Relaxed structures: amorphous Si76B24 oxynitride with 50% N

A learned potential made each cell by melting and quenching, and DFT then relaxed it at 0 K.

A cell of the glass, with its volume free (B9N29O30Si30), relaxed in r2SCAN+rVV10:
98
Lattice="10.7455 0 0 0 10.7455 0 0 0 10.7455" pbc="T T T"
Si 2.353 1.702 0.057
N 1.511 3.292 0.213
B 4.825 4.732 0.175
Si 4.269 7.394 0.545
N 9.659 7.697 0.479
Si 10.037 5.983 0.564
O 4.694 3.485 0.716
O 1.331 8.755 0.727
Si 8.462 8.851 0.733
N 4.796 5.839 1.032
N 5.512 8.481 0.987
O 9.112 10.362 0.962
O 2.908 0.883 1.34
N 0.839 5.944 1.281
B 8.978 0.848 1.353
O 5.716 1.399 1.438
O 9.194 4.822 1.411
Si 1.288 4.287 1.631
N 8.84 2.067 1.705
O 3.128 7.505 1.698
Si 1.512 7.504 1.817
B 6.4 8.048 2.049
Si 5.281 2.832 2.097
O 7.619 8.69 2.101
Si 9.376 3.472 2.415
O 2.686 4.474 2.363
N 6.219 4.141 2.681
Si 5.258 5.613 2.678
N 0.292 3.419 2.842
Si 3.26 0.978 2.948
N 6.217 6.981 3.004
N 4.077 2.485 3.227
N 0.811 8.019 3.216
O 1.761 1.144 3.535
N 4.181 10.49 3.613
O 8.576 3.658 3.843
Si 3.281 3.912 3.757
N 4.228 5.291 4.131
Si 0.981 2.437 4.156
Si 7.047 3.995 4.173
B 0.669 8.683 4.293
B 5.148 10.364 4.451
Si 6.587 7.049 4.685
O 2.116 3.488 4.793
O 7.712 8.105 5.1
N 6.038 3.026 5.222
N 6.913 5.412 5.203
O 5.118 7.519 5.264
N 0.322 1.678 5.545
Si 3.985 6.366 5.468
O 2.452 6.873 5.49
N 6.06 10.265 5.497
N 8.92 10.588 5.509
N 0.647 9.118 5.608
Si 7.693 9.581 5.827
Si 10.459 10.743 6.026
Si 5.91 4.554 6.312
Si 1.377 7.707 6.414
Si 5.973 2.09 6.611
B 5.325 10.236 6.796
N 4.611 5.563 6.928
O 0.31 6.591 7
Si 1.028 1.882 7.094
O 2.653 1.647 7.241
O 4.778 9.116 7.337
N 5.109 0.823 7.359
O 7.422 9.313 7.442
N 0.246 0.436 7.632
N 6.371 3.43 7.559
O 2.338 8.213 7.579
O 0.742 3.173 8.069
Si 3.62 0.957 8.335
O 6.481 6.955 8.302
O 9.016 7.465 8.307
Si 3.581 8.748 8.4
Si 10.366 6.592 8.489
Si 5.036 6.228 8.556
Si 7.581 8.148 8.56
O 3.12 10.222 8.853
B 0.369 0.144 9.011
Si 6.419 3.679 9.22
O 0.748 7.38 9.354
N 5.158 4.811 9.528
N 4.108 7.472 9.485
O 10.52 9.767 9.528
B 9.093 4.23 9.641
O 7.769 4.485 9.572
N 10.03 5.348 9.647
Si 0.459 2.798 9.66
N 3.816 1.718 9.833
O 6.46 2.194 9.842
O 9.581 2.964 9.782
N 1.001 1.154 9.868
N 7.397 8.832 10.132
O 5.567 10.454 10.233
Si 0.22 8.496 10.377
Si 5.332 1.284 10.58
B 6.115 9.294 10.675

A cell of the glass, with its volume free (B9N29O28Si29), relaxed in r2SCAN+rVV10:
95
Lattice="10.2508 0 0 0 10.2508 0 0 0 10.2508" pbc="T T T"
Si 10.16 3.498 0.115
Si 4.04 1.15 0.192
O 10.101 1.882 0.16
Si 4.588 4.191 0.178
O 6.067 4.782 0.349
O 2.278 6.509 0.603
O 4.548 8.149 0.587
Si 2.974 7.931 0.653
N 8.601 3.985 0.764
Si 9.108 0.889 0.949
O 2.622 1.599 0.913
O 7.99 7.868 1.193
N 0.949 4.124 1.265
N 4.914 0.157 1.415
O 2.15 9.059 1.372
O 3.676 4.559 1.466
Si 2.19 5.221 1.548
O 10.042 9.955 1.509
B 5.119 8.973 1.554
N 8.289 1.628 2.288
Si 8.097 3.376 2.33
Si 1.043 9.57 2.44
Si 2.593 1.98 2.544
B 5.081 0.95 2.657
Si 7.429 7.938 2.726
N 5.705 8.152 2.667
N 4.301 2.165 2.887
Si 0.558 4.268 2.988
N 6.682 4.058 3.112
N 1.525 5.706 3.058
N 1.81 0.609 3.228
O 3.368 7.574 3.164
N 9.197 4.16 3.432
N 1.729 3.146 3.549
B 4.739 7.417 3.461
N 0.65 8.298 3.533
N 8.286 9.232 3.488
N 6.007 0.546 3.649
Si 7.734 0.57 3.566
N 8.21 6.78 3.745
Si 5.2 3.39 3.812
Si 1.888 7.144 3.831
Si 7.84 5.084 4.159
Si 9.305 8.095 4.279
N 3.96 4.418 4.482
O 5.09 6.608 4.505
Si 1.87 0.712 4.933
Si 2.542 3.496 5.042
N 7.797 1.178 5.173
O 5.537 2.649 5.234
B 4.397 5.597 5.166
O 2.946 9.743 5.238
Si 6.068 1.147 5.276
O 1.955 6.956 5.427
O 2.726 1.96 5.575
N 0.328 0.617 5.655
N 7.443 4.809 5.716
O 9.549 8.292 5.895
B 3.972 9.607 6.115
Si 9.112 1.482 6.198
N 1.67 4.332 6.291
N 5.081 0.242 6.412
B 8.572 4.441 6.39
N 9.325 3.091 6.56
N 3.971 5.726 6.56
Si 2.295 5.9 6.603
Si 10.134 9.597 6.713
O 9.495 5.341 7.013
O 3.762 8.664 7.108
Si 0.255 4.075 7.274
N 8.908 0.275 7.48
O 5.466 3.58 7.721
N 1.18 9.195 7.746
B 5.098 0.659 7.813
Si 4.923 5.145 7.815
O 1.527 6.406 7.952
O 5.885 6.457 7.985
N 6.366 1.255 8.241
B 6.445 2.742 8.248
Si 2.86 9.443 8.198
B 6.979 7.023 8.523
Si 7.646 10.232 8.584
Si 1.05 7.756 8.66
N 7.428 8.455 8.74
N 3.924 0.434 8.794
O 7.51 3.407 8.795
O 0.452 3.891 8.885
O 3.954 4.968 9.142
N 7.899 6.178 9.303
O 2.562 8.257 9.331
O 10.09 7.749 9.697
Si 7.524 4.631 9.9
Si 8.454 7.645 9.929
O 8.065 0.27 10.14
O 4.78 2.587 10.239

A cell of the glass, with its volume free (B9N29O30Si30), relaxed in r2SCAN+rVV10:
98
Lattice="10.6889 0 0 0 10.6889 0 0 0 10.6889" pbc="T T T"
Si 0.218 4.738 0.036
B 4.851 6.058 0.342
Si 6.555 2.65 0.41
O 4.875 7.419 0.367
O 1.71 4.876 0.672
N 8.229 2.571 0.923
Si 1.769 1.322 0.963
O 10.217 4.182 1.408
N 5.644 5.5 1.436
Si 7.342 5.745 1.362
N 8.313 7.19 1.407
Si 5.346 9.579 1.5
O 2.191 10.642 1.622
N 5.483 2.785 1.712
O 6.894 9.378 1.887
O 1.78 2.52 2.005
O 4.933 0.329 2.066
Si 1.932 4.166 2.128
Si 8.989 3.432 2.154
O 4.047 8.817 2.244
O 3.464 4.452 2.404
Si 5.036 4.27 2.467
Si 8.055 8.409 2.543
N 7.926 4.702 2.653
Si 2.798 9.722 2.794
Si 5.474 1.544 2.907
N 9.507 9.118 2.989
B 0.081 8.922 3.182
N 1.426 8.811 3.497
N 9.59 2.613 3.59
N 1.139 4.639 3.589
O 7.169 7.708 3.719
N 6.838 1.511 3.913
N 5.609 4.261 4.104
N 4.407 1.935 4.202
Si 7.245 4.716 4.237
O 3.042 6.185 4.33
N 2.99 10.543 4.284
Si 0.068 3.58 4.513
B 1.952 5.364 4.543
Si 8.329 1.868 4.635
B 3.473 1.087 4.841
Si 5.856 2.68 4.996
Si 1.934 9.435 5.073
O 1.047 2.498 5.231
N 7.625 3.343 5.337
Si 6.929 7.369 5.279
N 7.675 5.854 5.469
O 5.302 7.28 5.502
O 9.924 4.381 5.649
Si 3.742 6.849 5.652
O 0.73 10.23 5.777
N 8.793 0.65 5.889
O 1.629 5.125 5.861
N 2.835 8.294 6.015
O 7.521 8.665 6.095
N 3.101 1.381 6.302
Si 8.457 4.53 6.391
O 5.695 2.036 6.518
Si 10.361 0.334 6.722
Si 1.734 2.301 6.7
Si 8.086 9.989 6.822
B 2.532 4.819 6.86
O 4.703 10.119 6.861
N 3.635 5.721 7.022
Si 4.541 1.063 7.128
Si 3.609 9.013 7.361
O 2.302 3.631 7.503
N 0.42 1.607 7.595
N 9.617 9.76 7.631
N 8.386 4.311 7.984
O 6.134 5.763 8.233
O 2.394 9.718 8.229
Si 4.581 6.14 8.401
N 4.338 7.877 8.432
N 7.04 9.967 8.357
O 4.809 1.103 8.731
B 9.95 9.049 8.807
Si 7.202 4.745 9.019
B 7.74 9.042 9.042
Si 0.155 2.02 9.273
B 1.783 9.192 9.35
Si 5.954 0.196 9.458
O 0.1 3.644 9.55
N 8.78 8.292 9.466
O 0.433 8.997 9.467
O 9.401 1.32 9.713
O 6.285 3.627 9.834
O 4.223 5.522 9.911
Si 4.172 8.455 10.023
N 1.376 1.287 10.127
O 10.41 6.244 10.322
O 2.577 8.663 10.336
N 6.973 1.128 10.377
N 7.805 5.598 10.384
B 8.361 1.585 10.542
Si 8.916 6.875 10.524
N 5.16 9.757 10.466
